Relaxed structures: R-3m RbLuSe2(10-14) on Pnma CuSbS2(001)

3 cells of RbLuSe2(10-14) on 5 of CuSbS2(001), with [12-3-1] along [120]; the film is strained by +4.8% and −4.3% in the plane and +0.4% along its normal. The learned potential PET-MAD placed the film on the substrate, for up to three pairs of terminations. DFT then relaxed up to 6 Å on each side of the interface, with the rest of the substrate held and the rest of the film rigid, and the same atoms of each slab alone.

The interface (40 Cu, 18 Lu, 18 Rb, 80 S, 40 Sb and 36 Se atoms), relaxed in r2SCAN+rVV10:
232
Lattice="-7.5376 6.0424 0 -3.7688 -12.0849 0 0 0 60.48" pbc="T T F"
S -6.596 -9.741 7.538
S -10.365 -3.698 7.538
S -6.596 -3.698 7.538
S -2.828 -3.698 7.538
S -6.596 2.344 7.538
Cu -6.593 -7.637 8.203
Cu -2.824 -7.637 8.203
Cu -6.593 -1.595 8.203
Cu -2.824 -1.595 8.203
Cu -6.593 4.447 8.203
S -8.477 -6.613 8.629
S -4.709 -6.613 8.629
S -8.477 -0.571 8.629
S -4.709 -0.571 8.629
S -0.94 -0.571 8.629
Sb -4.711 -10.276 9.18
Sb -8.48 -4.234 9.18
Sb -4.711 -4.234 9.18
Sb -8.48 1.808 9.18
Sb -4.711 1.808 9.18
Sb -6.598 -7.644 11.162
Sb -2.829 -7.644 11.162
Sb -6.598 -1.601 11.162
Sb -2.829 -1.601 11.162
Sb -6.598 4.441 11.162
S -10.364 -5.255 11.622
S -6.596 -5.255 11.622
S -2.827 -5.255 11.622
S -6.596 0.787 11.622
S -2.827 0.787 11.622
Cu -4.711 -10.579 12.688
Cu -8.48 -4.536 12.688
Cu -4.711 -4.536 12.688
Cu -8.48 1.506 12.688
Cu -4.711 1.506 12.688
S -8.48 -8.305 12.774
S -4.711 -8.305 12.774
S -8.48 -2.263 12.774
S -4.711 -2.263 12.774
S -0.942 -2.263 12.774
S -4.711 -11.327 14.841
S -8.48 -5.284 14.841
S -4.711 -5.284 14.841
S -8.48 0.758 14.841
S -4.711 0.758 14.841
Cu -8.48 -7.557 14.927
Cu -4.711 -7.557 14.927
Cu -8.48 -1.515 14.927
Cu -4.711 -1.515 14.927
Cu -0.942 -1.515 14.927
S -6.595 -8.311 16.011
S -2.827 -8.311 16.011
S -6.595 -2.269 16.011
S -2.827 -2.269 16.011
S -6.595 3.773 16.011
Sb -10.364 -4.672 16.495
Sb -6.595 -4.672 16.495
Sb -2.827 -4.672 16.495
Sb -6.595 1.37 16.495
Sb -2.827 1.37 16.495
Sb -8.48 -7.413 18.328
Sb -4.711 -7.413 18.328
Sb -8.48 -1.37 18.328
Sb -4.711 -1.37 18.328
Sb -0.942 -1.37 18.328
S -4.711 -9.816 18.812
S -8.48 -3.774 18.812
S -4.711 -3.774 18.812
S -8.48 2.269 18.812
S -4.711 2.269 18.812
Cu -10.364 -4.528 19.896
Cu -6.595 -4.528 19.896
Cu -2.827 -4.528 19.896
Cu -6.595 1.515 19.896
Cu -2.827 1.515 19.896
S -6.595 -6.801 19.982
S -2.827 -6.801 19.982
S -6.595 -0.758 19.982
S -2.827 -0.758 19.982
S -6.595 5.284 19.982
S -10.364 -3.78 22.049
S -6.595 -3.78 22.049
S -2.827 -3.78 22.049
S -6.595 2.263 22.049
S -2.827 2.263 22.049
Cu -6.595 -7.549 22.135
Cu -2.827 -7.549 22.135
Cu -6.595 -1.506 22.135
Cu -2.827 -1.506 22.135
Cu -6.595 4.536 22.135
S -8.48 -6.795 23.218
S -4.711 -6.795 23.218
S -8.48 -0.752 23.218
S -4.711 -0.752 23.218
S -0.942 -0.752 23.218
Sb -4.711 -10.434 23.703
Sb -8.48 -4.391 23.703
Sb -4.711 -4.391 23.703
Sb -8.48 1.651 23.703
Sb -4.711 1.651 23.703
Sb -6.595 -7.694 25.536
Sb -2.827 -7.694 25.536
Sb -6.595 -1.651 25.536
Sb -2.827 -1.651 25.536
Sb -6.595 4.391 25.536
S -10.364 -5.29 26.02
S -6.595 -5.29 26.02
S -2.827 -5.29 26.02
S -6.595 0.752 26.02
S -2.827 0.752 26.02
Cu -4.711 -10.579 27.103
Cu -8.48 -4.536 27.103
Cu -4.711 -4.536 27.103
Cu -8.48 1.506 27.103
Cu -4.711 1.506 27.103
S -8.48 -8.305 27.19
S -4.711 -8.305 27.19
S -8.48 -2.263 27.19
S -4.711 -2.263 27.19
S -0.942 -2.263 27.19
S -4.711 -11.327 29.256
Cu -8.48 -7.557 29.342
Cu -4.711 -7.557 29.342
S -8.48 -5.284 29.256
S -4.711 -5.284 29.256
Cu -8.48 -1.515 29.342
Cu -4.711 -1.515 29.342
Cu -0.942 -1.515 29.342
S -8.48 0.758 29.256
S -4.711 0.758 29.256
S -6.57 -8.288 30.424
S -2.827 -8.266 30.425
S -2.822 -2.257 30.383
S -6.615 -2.22 30.43
S -6.589 3.761 30.374
Sb -6.573 -4.623 30.825
Sb -6.633 1.372 30.827
Sb -10.386 -4.581 30.862
Sb -2.851 1.432 30.907
Sb -2.847 -4.613 31.056
Sb -4.634 -1.242 32.645
Sb -8.461 -7.376 32.659
Sb -0.929 -1.289 32.688
Sb -8.534 -1.218 32.968
S -4.584 -3.654 33.115
Sb -4.658 -7.495 33.374
S -8.649 2.388 33.366
S -4.539 2.358 33.429
Cu -6.565 -4.556 33.509
Cu -6.611 1.545 33.604
Cu -10.417 -4.617 33.784
S -8.5 -3.514 33.767
S -10.332 -6.806 34.28
S -2.765 -0.758 34.328
S -6.506 -0.611 34.295
S -6.751 -6.604 34.41
S -4.654 -9.607 34.58
S -2.795 -6.38 34.692
Cu -3.051 -4.12 34.817
Cu -2.91 1.462 34.846
Se -4.129 -3.206 36.793
Rb -5.127 3.542 36.854
Rb -7.667 -4.658 36.966
Se -3.105 1.015 37.232
Se -5.458 -7.04 37.343
Rb -6.249 -0.639 37.437
Lu -4.447 -9.54 37.499
Lu -3.086 -5.693 37.522
Lu -1.91 -1.559 37.469
Se -10.864 -6.052 37.601
Se -8.203 1.986 37.56
Se -9.462 -2.134 37.682
Se -4.484 -9.588 40.249
Se -3.173 -5.547 40.241
Rb -5.282 -3.126 40.244
Se -2.035 -1.557 40.162
Rb -6.516 -7.104 40.434
Lu -10.838 -6.045 40.401
Lu -9.572 -2.051 40.432
Rb -3.945 1.039 40.445
Lu -8.293 1.996 40.389
Se -8.42 -4.556 40.64
Se -5.918 3.541 40.631
Se -7.129 -0.512 40.673
Se -10.978 -6.031 43.208
Se -9.721 -2.003 43.208
Se -8.465 2.026 43.208
Rb -5.376 -9.512 43.46
Rb -4.12 -5.483 43.46
Lu -8.517 -4.478 43.459
Rb -2.863 -1.455 43.46
Lu -7.261 -0.45 43.459
Lu -6.005 3.579 43.459
Se -7.312 -6.953 43.709
Se -6.055 -2.925 43.709
Se -4.799 1.103 43.709
Se -8.597 -4.418 46.27
Se -7.34 -0.39 46.27
Se -6.084 3.638 46.27
Rb -2.995 -7.899 46.523
Lu -7.392 -6.894 46.521
Rb -1.739 -3.871 46.523
Lu -6.136 -2.865 46.521
Rb -0.482 0.158 46.523
Lu -4.88 1.163 46.521
Se -6.187 -9.369 46.771
Se -4.93 -5.341 46.771
Se -3.674 -1.312 46.771
Se -7.497 -6.849 49.367
Se -6.241 -2.821 49.367
Se -4.985 1.208 49.367
Lu -6.344 -9.35 49.594
Lu -5.088 -5.321 49.594
Rb -9.395 -4.316 49.638
Lu -3.832 -1.293 49.594
Rb -8.139 -0.288 49.638
Rb -6.883 3.74 49.638
Se -3.853 -7.838 49.691
Se -2.597 -3.809 49.691
Se -1.341 0.219 49.691
Se -6.3 -9.338 52.407
Lu -3.795 -7.819 52.375
Se -5.044 -5.309 52.407
Lu -2.539 -3.79 52.375
Se -3.787 -1.281 52.407
Lu -1.283 0.238 52.375
Se -10.313 -4.258 52.908
Se -9.057 -0.229 52.908
Se -7.801 3.799 52.908
Rb -8.251 -6.793 52.958
Rb -6.995 -2.765 52.958
Rb -5.739 1.263 52.958

The strained slab of R-3m RbLuSe2(10-14) alone (18 Lu, 18 Rb and 36 Se atoms), relaxed in r2SCAN+rVV10:
72
Lattice="-7.5376 6.0424 0 -3.7688 -12.0849 0 0 0 30.24" pbc="T T F"
Rb -6.4 -0.55 7.145
Se -5.577 -7.113 7.228
Rb -7.653 -4.576 7.175
Se -4.32 -3.083 7.23
Se -3.063 0.944 7.226
Rb -5.146 3.478 7.164
Se -10.872 -6.059 7.733
Se -9.617 -2.03 7.732
Se -8.36 1.997 7.732
Lu -4.56 -9.595 7.767
Lu -3.305 -5.567 7.768
Lu -2.048 -1.538 7.767
Se -4.523 -9.58 10.433
Se -3.267 -5.551 10.434
Se -2.011 -1.522 10.434
Rb -6.537 -7.064 10.507
Lu -10.842 -6.051 10.548
Rb -5.278 -3.032 10.51
Lu -9.585 -2.023 10.548
Rb -4.028 0.993 10.503
Lu -8.329 2.005 10.548
Se -8.444 -4.522 10.768
Se -7.189 -0.494 10.767
Se -5.932 3.535 10.768
Se -10.997 -6.024 13.353
Se -9.741 -1.996 13.353
Se -8.484 2.032 13.353
Rb -5.395 -9.505 13.606
Rb -4.139 -5.477 13.606
Lu -8.537 -4.472 13.604
Rb -2.883 -1.448 13.606
Lu -7.28 -0.443 13.604
Lu -6.024 3.585 13.604
Se -7.331 -6.947 13.854
Se -6.074 -2.918 13.854
Se -4.818 1.11 13.854
Se -8.616 -4.412 16.415
Se -7.359 -0.383 16.415
Se -6.103 3.645 16.415
Rb -3.014 -7.892 16.668
Lu -7.412 -6.887 16.666
Rb -1.758 -3.864 16.668
Lu -6.155 -2.859 16.666
Rb -0.501 0.164 16.668
Lu -4.899 1.169 16.666
Se -6.206 -9.362 16.916
Se -4.95 -5.334 16.916
Se -3.693 -1.306 16.916
Se -7.517 -6.842 19.512
Se -6.26 -2.814 19.512
Se -5.004 1.214 19.512
Lu -6.363 -9.343 19.739
Lu -5.107 -5.315 19.739
Lu -3.851 -1.286 19.739
Se -3.872 -7.831 19.837
Rb -9.414 -4.31 19.783
Se -2.616 -3.803 19.837
Rb -8.158 -0.281 19.783
Se -1.36 0.226 19.837
Rb -6.902 3.747 19.783
Lu -3.814 -7.812 22.52
Lu -2.558 -3.784 22.52
Lu -1.302 0.244 22.52
Se -6.319 -9.331 22.553
Se -5.063 -5.303 22.553
Se -3.807 -1.274 22.553
Rb -8.271 -6.787 23.104
Se -10.333 -4.251 23.054
Rb -7.014 -2.758 23.104
Se -9.076 -0.223 23.054
Rb -5.758 1.27 23.104
Se -7.82 3.805 23.054

The interface (40 Cu, 18 Lu, 18 Rb, 80 S, 40 Sb and 36 Se atoms), relaxed in r2SCAN+rVV10:
232
Lattice="-7.5376 6.0424 0 -3.7688 -12.0849 0 0 0 60.48" pbc="T T F"
Sb -6.59 -7.59 7.55
Sb -2.821 -7.59 7.55
Sb -6.59 -1.548 7.55
Sb -2.821 -1.548 7.55
Sb -6.59 4.495 7.55
S -10.359 -5.261 7.929
S -6.591 -5.261 7.929
S -2.822 -5.261 7.929
S -6.591 0.781 7.929
S -2.822 0.781 7.929
Cu -4.704 -10.59 8.997
Cu -8.473 -4.547 8.997
Cu -4.704 -4.547 8.997
Cu -8.473 1.495 8.997
Cu -4.704 1.495 8.997
S -4.707 -8.328 9.127
S -8.476 -2.286 9.127
S -4.707 -2.286 9.127
S -0.938 -2.286 9.127
S -4.707 3.757 9.127
S -4.715 -11.32 11.163
S -8.484 -5.277 11.163
S -4.715 -5.277 11.163
S -8.484 0.765 11.163
S -4.715 0.765 11.163
Cu -8.481 -7.557 11.261
Cu -4.712 -7.557 11.261
Cu -8.481 -1.514 11.261
Cu -4.712 -1.514 11.261
Cu -0.943 -1.514 11.261
S -6.595 -8.311 12.32
S -2.827 -8.311 12.32
S -6.595 -2.269 12.32
S -2.827 -2.269 12.32
S -6.595 3.773 12.32
Sb -10.364 -4.672 12.805
Sb -6.595 -4.672 12.805
Sb -2.827 -4.672 12.805
Sb -6.595 1.37 12.805
Sb -2.827 1.37 12.805
Sb -8.48 -7.413 14.638
Sb -4.711 -7.413 14.638
Sb -8.48 -1.37 14.638
Sb -4.711 -1.37 14.638
Sb -0.942 -1.37 14.638
S -4.711 -9.816 15.122
S -8.48 -3.774 15.122
S -4.711 -3.774 15.122
S -8.48 2.269 15.122
S -4.711 2.269 15.122
Cu -10.364 -4.528 16.205
Cu -6.595 -4.528 16.205
Cu -2.827 -4.528 16.205
Cu -6.595 1.515 16.205
Cu -2.827 1.515 16.205
S -6.595 -6.801 16.291
S -2.827 -6.801 16.291
S -6.595 -0.758 16.291
S -2.827 -0.758 16.291
S -6.595 5.284 16.291
Cu -6.595 -7.549 18.444
Cu -2.827 -7.549 18.444
S -10.364 -3.78 18.358
S -6.595 -3.78 18.358
S -2.827 -3.78 18.358
Cu -6.595 -1.506 18.444
Cu -2.827 -1.506 18.444
S -6.595 2.263 18.358
S -2.827 2.263 18.358
Cu -6.595 4.536 18.444
S -8.48 -6.795 19.528
S -4.711 -6.795 19.528
S -8.48 -0.752 19.528
S -4.711 -0.752 19.528
S -0.942 -0.752 19.528
Sb -4.711 -10.434 20.012
Sb -8.48 -4.391 20.012
Sb -4.711 -4.391 20.012
Sb -8.48 1.651 20.012
Sb -4.711 1.651 20.012
Sb -6.595 -7.694 21.845
Sb -2.827 -7.694 21.845
Sb -6.595 -1.651 21.845
Sb -2.827 -1.651 21.845
Sb -6.595 4.391 21.845
S -10.364 -5.29 22.329
S -6.595 -5.29 22.329
S -2.827 -5.29 22.329
S -6.595 0.752 22.329
S -2.827 0.752 22.329
Cu -4.711 -10.579 23.413
Cu -8.48 -4.536 23.413
Cu -4.711 -4.536 23.413
Cu -8.48 1.506 23.413
Cu -4.711 1.506 23.413
S -8.48 -8.305 23.499
S -4.711 -8.305 23.499
S -8.48 -2.263 23.499
S -4.711 -2.263 23.499
S -0.942 -2.263 23.499
S -4.711 -11.327 25.566
S -8.48 -5.284 25.566
S -4.711 -5.284 25.566
S -8.48 0.758 25.566
S -4.711 0.758 25.566
Cu -8.48 -7.557 25.652
Cu -4.711 -7.557 25.652
Cu -8.48 -1.515 25.652
Cu -4.711 -1.515 25.652
Cu -0.942 -1.515 25.652
S -6.595 -8.311 26.735
S -2.827 -8.311 26.735
S -6.595 -2.269 26.735
S -2.827 -2.269 26.735
S -6.595 3.773 26.735
Sb -10.364 -4.672 27.22
Sb -6.595 -4.672 27.22
Sb -2.827 -4.672 27.22
Sb -6.595 1.37 27.22
Sb -2.827 1.37 27.22
Sb -8.48 -7.413 29.053
Sb -4.711 -7.413 29.053
Sb -8.48 -1.37 29.053
Sb -4.711 -1.37 29.053
Sb -0.942 -1.37 29.053
S -4.711 -9.816 29.537
S -8.48 -3.774 29.537
S -4.711 -3.774 29.537
S -8.48 2.269 29.537
S -4.711 2.269 29.537
Cu -10.36 -4.574 30.566
Cu -6.599 -4.532 30.606
Cu -6.599 1.541 30.643
Cu -2.823 1.503 30.645
S -6.608 -6.805 30.677
S -2.81 -6.78 30.676
Cu -2.822 -4.502 30.654
S -6.583 -0.736 30.684
S -6.636 5.254 30.732
S -2.799 -0.774 30.757
S -10.351 -3.793 32.681
S -6.576 -3.728 32.702
S -2.879 -3.668 32.748
S -6.75 2.395 32.732
S -6.532 -9.785 32.812
Cu -2.734 -7.591 32.793
Cu -6.63 -7.533 32.832
Cu -6.547 -1.474 32.824
Cu -2.738 -1.404 33.03
Cu -6.821 4.643 33.022
S -4.667 -6.878 33.727
S -8.531 -6.809 33.818
S -8.437 -0.822 33.892
S -4.727 -0.645 33.891
Sb -8.51 -4.446 34.178
Sb -4.756 1.701 34.232
Sb -4.739 -4.592 34.333
Sb -8.593 1.515 34.27
S -1.003 -0.674 34.415
Sb -4.711 -10.306 34.577
Rb -8.41 -7.678 36.995
Se -2.602 1.774 36.977
Rb -6.045 0.068 37.106
Se -3.748 -2.244 37.163
Se -5.1 -6.144 37.306
Lu -1.432 -0.786 37.341
Rb -7.08 -3.582 37.355
Se -10.356 -5.097 37.549
Lu -4.006 -8.621 37.622
Lu -2.73 -4.667 37.71
Se -9.159 -1.149 37.671
Se -7.735 2.807 37.662
Se -1.487 -0.614 40.142
Se -4.064 -8.696 40.286
Rb -3.553 1.866 40.298
Lu -10.387 -5.165 40.406
Se -2.737 -4.63 40.362
Rb -4.717 -2.101 40.43
Lu -7.812 2.941 40.442
Rb -6.03 -6.148 40.496
Lu -9.102 -1.117 40.474
Se -9.18 -7.63 40.654
Se -7.964 -3.614 40.67
Se -6.697 0.398 40.66
Se -10.509 -5.111 43.237
Se -9.253 -1.083 43.237
Se -7.996 2.945 43.237
Rb -4.907 -8.592 43.489
Lu -9.305 -7.587 43.488
Rb -3.651 -4.564 43.489
Lu -8.049 -3.559 43.488
Rb -2.395 -0.536 43.489
Lu -6.792 0.47 43.488
Se -6.843 -6.034 43.738
Se -5.586 -2.005 43.738
Se -4.33 2.023 43.738
Se -9.384 -7.527 46.299
Se -8.128 -3.499 46.299
Se -6.871 0.529 46.299
Lu -6.923 -5.974 46.55
Lu -5.667 -1.946 46.55
Lu -4.411 2.082 46.55
Rb -3.782 -11.008 46.551
Rb -2.526 -6.98 46.551
Rb -1.27 -2.951 46.551
Se -5.718 -8.449 46.8
Se -4.462 -4.421 46.8
Se -3.205 -0.393 46.8
Se -7.029 -5.929 49.395
Se -5.772 -1.901 49.395
Se -4.516 2.127 49.395
Lu -5.875 -8.43 49.622
Lu -4.619 -4.402 49.622
Lu -3.363 -0.373 49.622
Se -4.641 -10.946 49.72
Se -3.384 -6.918 49.72
Rb -8.926 -3.397 49.667
Se -2.128 -2.89 49.72
Rb -7.67 0.632 49.667
Rb -6.414 4.66 49.667
Lu -4.583 -10.928 52.404
Se -5.831 -8.418 52.436
Lu -3.326 -6.899 52.404
Se -4.575 -4.39 52.436
Lu -2.07 -2.871 52.404
Se -3.319 -0.362 52.436
Se -9.845 -3.338 52.937
Se -8.588 0.69 52.937
Se -7.332 4.718 52.937
Rb -7.783 -5.874 52.987
Rb -6.526 -1.845 52.987
Rb -5.27 2.183 52.987
